Relaxed crystal structures

FeCo4 (R-3m), relaxed in r2SCAN:
{"group": "R-3m", "cell": {"a": 3.98, "c": 12.183}, "sites": [["Fe", "3a", 0, 0, 0], ["Co", "6c", 0, 0, 0.1981], ["Co", "6c", 0, 0, 0.4004]]}
